Relaxed structures: Pmmn TaNi3(001) on I-42d ZnSiAs2(110)

4 cells of TaNi3(001) on 2 of ZnSiAs2(110), with [1-10] along [1-11]; the film is strained by +2.7% and −0.9% in the plane and −0.6% along its normal. The learned potential PET-MAD placed the film on the substrate, for up to three pairs of terminations. DFT then relaxed up to 6 Å on each side of the interface, with the rest of the substrate held and the rest of the film rigid, and the same atoms of each slab alone.

The interface (48 As, 72 Ni, 24 Si, 24 Ta and 24 Zn atoms), relaxed in r2SCAN+rVV10:
192
Lattice="6.734 0 0 2.5526 12.8024 0 0 0 50.4" pbc="T T F"
As 1.37 3.942 7.387
As 6.013 10.343 7.387
As 5.725 0.596 7.692
As 3.635 6.998 7.692
Zn 6.029 3.013 8.186
Si 1.563 6.024 8.208
Zn 3.938 9.414 8.186
Si 6.207 12.425 8.208
Zn 2.264 3.272 9.63
Zn 6.907 9.673 9.63
As 2.271 0.794 9.682
Si 4.679 6.389 9.718
As 6.914 7.196 9.682
Si 2.588 12.79 9.718
As 4.592 4.024 9.824
As 2.501 10.425 9.824
Zn 3.385 0.008 11.741
As 5.685 0.818 11.676
Si 5.686 3.183 11.737
Zn 1.294 6.41 11.741
As 3.595 7.219 11.676
Si 3.595 9.584 11.737
As 1.19 3.961 11.753
As 5.833 10.363 11.753
Zn 0 0 13.7
As 2.293 0.841 13.75
Si 2.322 3.201 13.7
As 4.556 3.96 13.65
Zn 4.643 6.401 13.7
As 6.936 7.242 13.75
Si 6.965 9.602 13.7
As 2.466 10.362 13.65
As 1.248 4.041 15.627
As 5.891 10.442 15.627
Si 3.367 0 15.677
As 5.602 0.76 15.727
Zn 5.689 3.201 15.677
Si 1.276 6.401 15.677
As 3.511 7.161 15.727
Zn 3.598 9.602 15.677
As 2.235 0.76 17.604
As 6.878 7.161 17.604
Si 0 0 17.654
Zn 2.322 3.201 17.654
As 4.615 4.041 17.704
Si 4.643 6.401 17.654
Zn 6.965 9.602 17.654
As 2.524 10.442 17.704
Zn 3.367 0 19.631
As 5.66 0.841 19.581
Si 5.689 3.201 19.631
Zn 1.276 6.401 19.631
As 3.569 7.242 19.581
Si 3.598 9.602 19.631
As 1.189 3.96 19.681
As 5.833 10.362 19.681
Zn 0 0 21.608
Si 2.322 3.201 21.608
As 4.556 3.96 21.558
Zn 4.643 6.401 21.608
Si 6.965 9.602 21.608
As 2.466 10.362 21.558
As 2.293 0.841 21.658
As 6.936 7.242 21.658
As 1.248 4.041 23.535
As 5.891 10.442 23.535
Si 3.367 0 23.585
As 5.602 0.76 23.635
Zn 5.689 3.201 23.585
Si 1.276 6.401 23.585
As 3.511 7.161 23.635
Zn 3.598 9.602 23.585
As 2.227 0.793 25.535
As 6.878 7.157 25.476
Zn 7.053 9.589 25.501
Si 2.561 12.797 25.546
As 4.518 4.024 25.559
Si 4.649 6.371 25.551
As 2.598 10.435 25.647
Zn 2.219 3.234 25.652
As 5.654 0.872 27.444
Zn 1.325 6.394 27.439
As 3.651 7.218 27.518
Si 3.789 9.586 27.522
As 5.992 10.357 27.525
Zn 5.94 12.764 27.513
Si 5.492 3.261 27.555
As 0.976 3.994 27.713
As 3.93 4.022 29.209
Zn 0.217 0.113 29.295
As 7.188 7.443 29.461
As 2.696 10.357 29.521
Si 7.081 9.815 29.589
Zn 4.538 6.582 29.7
As 2.79 0.203 29.935
Si 1.07 3.412 29.994
Ni 2.996 2.874 31.138
Ni 2.27 7.579 31.107
Ni 4.14 9.28 31.133
Ni 0.976 1.397 31.162
Ni 5.002 4.462 31.195
Ni 7.006 5.97 31.183
Ni 6.11 10.977 31.196
Ni 8.148 12.552 31.271
Ni 8.478 10.065 31.847
Ta 6.503 8.446 31.926
Ta 3.762 11.701 31.894
Ni 3.347 0.569 32.035
Ta 5.374 2.137 31.999
Ta 2.617 5.282 31.99
Ni 4.544 6.917 32.005
Ni 7.327 3.737 32.066
Ta 3.191 8.523 33.337
Ta 1.957 2.104 33.449
Ta 5.927 5.319 33.427
Ni 5.173 10.121 33.423
Ta 7.207 11.676 33.414
Ni 6.69 0.499 33.478
Ni 3.952 3.696 33.474
Ni 7.937 6.911 33.464
Ni 4.34 1.307 34.197
Ni 6.308 2.897 34.203
Ni 1.592 4.537 34.203
Ni 3.549 6.107 34.198
Ni 5.563 7.728 34.189
Ni 7.548 9.269 34.16
Ni 2.836 10.904 34.159
Ni 4.823 12.475 34.175
Ni 0.923 1.301 35.631
Ni 2.948 2.909 35.629
Ni 4.925 4.507 35.629
Ni 6.942 6.115 35.629
Ni 2.2 7.722 35.61
Ni 4.201 9.309 35.605
Ni 6.196 10.9 35.613
Ni 8.222 12.498 35.619
Ni 3.292 0.506 36.331
Ni 7.297 3.707 36.331
Ni 4.568 6.908 36.331
Ni 8.573 10.108 36.331
Ta 5.295 2.107 36.456
Ta 2.566 5.308 36.456
Ta 6.571 8.508 36.456
Ta 3.842 11.709 36.456
Ta 1.929 2.107 37.818
Ta 5.934 5.308 37.818
Ta 3.205 8.508 37.818
Ta 7.21 11.709 37.818
Ni 6.659 0.507 37.943
Ni 3.93 3.708 37.943
Ni 7.935 6.908 37.943
Ni 5.206 10.109 37.943
Ni 4.296 1.313 38.647
Ni 6.293 2.901 38.647
Ni 1.568 4.513 38.647
Ni 3.564 6.102 38.647
Ni 5.573 7.714 38.647
Ni 7.57 9.303 38.647
Ni 2.844 10.915 38.647
Ni 4.841 12.503 38.647
Ni 0.936 1.318 40.079
Ni 2.921 2.898 40.079
Ni 4.941 4.519 40.079
Ni 6.926 6.099 40.079
Ni 2.212 7.72 40.079
Ni 4.197 9.3 40.079
Ni 6.218 10.92 40.079
Ni 8.202 12.5 40.079
Ni 3.292 0.508 40.756
Ni 7.297 3.709 40.756
Ni 4.568 6.909 40.756
Ni 8.574 10.11 40.756
Ta 5.294 2.109 40.921
Ta 2.565 5.31 40.921
Ta 6.57 8.511 40.921
Ta 3.841 11.711 40.921
Ta 1.929 2.108 42.255
Ta 5.934 5.309 42.255
Ta 3.205 8.509 42.255
Ta 7.211 11.71 42.255
Ni 6.659 0.508 42.397
Ni 3.93 3.708 42.397
Ni 7.935 6.909 42.397
Ni 5.206 10.11 42.397
Ni 4.309 1.32 43.037
Ni 6.282 2.896 43.038
Ni 1.581 4.52 43.037
Ni 3.553 6.097 43.038
Ni 5.586 7.721 43.037
Ni 7.559 9.298 43.038
Ni 2.857 10.921 43.037
Ni 4.83 12.498 43.038

The strained slab of Pmmn TaNi3(001) alone (72 Ni and 24 Ta atoms), relaxed in r2SCAN+rVV10:
96
Lattice="6.734 0 0 2.5526 12.8024 0 0 0 25.6" pbc="T T F"
Ni 0.943 1.329 6.885
Ni 2.931 2.916 6.886
Ni 4.948 4.529 6.885
Ni 6.936 6.117 6.886
Ni 2.22 7.73 6.885
Ni 4.207 9.317 6.885
Ni 6.225 10.931 6.885
Ni 8.212 12.518 6.886
Ni 3.301 0.522 7.5
Ni 7.306 3.723 7.5
Ni 4.577 6.923 7.5
Ni 8.582 10.124 7.5
Ta 5.304 2.122 7.696
Ta 2.576 5.323 7.696
Ta 6.581 8.523 7.696
Ta 3.852 11.724 7.696
Ta 1.937 2.122 8.991
Ta 5.942 5.323 8.991
Ta 3.213 8.524 8.991
Ta 7.218 11.724 8.991
Ni 6.668 0.522 9.18
Ni 3.939 3.723 9.18
Ni 7.944 6.923 9.18
Ni 5.216 10.124 9.179
Ni 4.309 1.326 9.858
Ni 6.299 2.918 9.858
Ni 1.58 4.527 9.858
Ni 3.57 6.119 9.858
Ni 5.585 7.728 9.858
Ni 7.575 9.319 9.858
Ni 2.856 10.928 9.858
Ni 4.846 12.52 9.858
Ni 0.939 1.331 11.285
Ni 2.934 2.913 11.285
Ni 4.944 4.532 11.285
Ni 6.939 6.114 11.285
Ni 2.215 7.733 11.285
Ni 4.21 9.314 11.285
Ni 6.221 10.933 11.285
Ni 8.216 12.515 11.285
Ni 3.301 0.522 11.994
Ni 7.306 3.722 11.994
Ni 4.577 6.923 11.994
Ni 8.582 10.123 11.994
Ta 5.304 2.122 12.119
Ta 2.575 5.323 12.119
Ta 6.58 8.524 12.119
Ta 3.851 11.724 12.119
Ta 1.937 2.122 13.482
Ta 5.943 5.323 13.482
Ta 3.214 8.524 13.482
Ta 7.219 11.724 13.482
Ni 6.668 0.522 13.606
Ni 3.939 3.723 13.606
Ni 7.944 6.923 13.606
Ni 5.215 10.124 13.606
Ni 4.305 1.328 14.31
Ni 6.302 2.917 14.31
Ni 1.576 4.529 14.31
Ni 3.573 6.117 14.31
Ni 5.582 7.729 14.31
Ni 7.578 9.318 14.31
Ni 2.853 10.93 14.31
Ni 4.849 12.518 14.31
Ni 0.945 1.334 15.742
Ni 2.929 2.914 15.743
Ni 4.95 4.534 15.742
Ni 6.935 6.114 15.743
Ni 2.221 7.735 15.742
Ni 4.206 9.315 15.743
Ni 6.227 10.935 15.742
Ni 8.211 12.515 15.743
Ni 3.301 0.523 16.419
Ni 7.306 3.724 16.419
Ni 4.577 6.924 16.419
Ni 8.582 10.125 16.419
Ta 5.303 2.125 16.584
Ta 2.574 5.325 16.584
Ta 6.579 8.526 16.584
Ta 3.85 11.726 16.584
Ta 1.938 2.123 17.919
Ta 5.943 5.324 17.919
Ta 3.214 8.524 17.919
Ta 7.219 11.725 17.919
Ni 6.668 0.523 18.06
Ni 3.939 3.724 18.06
Ni 7.944 6.924 18.06
Ni 5.215 10.125 18.06
Ni 4.318 1.335 18.701
Ni 6.291 2.912 18.701
Ni 1.589 4.535 18.701
Ni 3.562 6.112 18.701
Ni 5.595 7.736 18.701
Ni 7.567 9.313 18.701
Ni 2.866 10.937 18.701
Ni 4.839 12.513 18.701
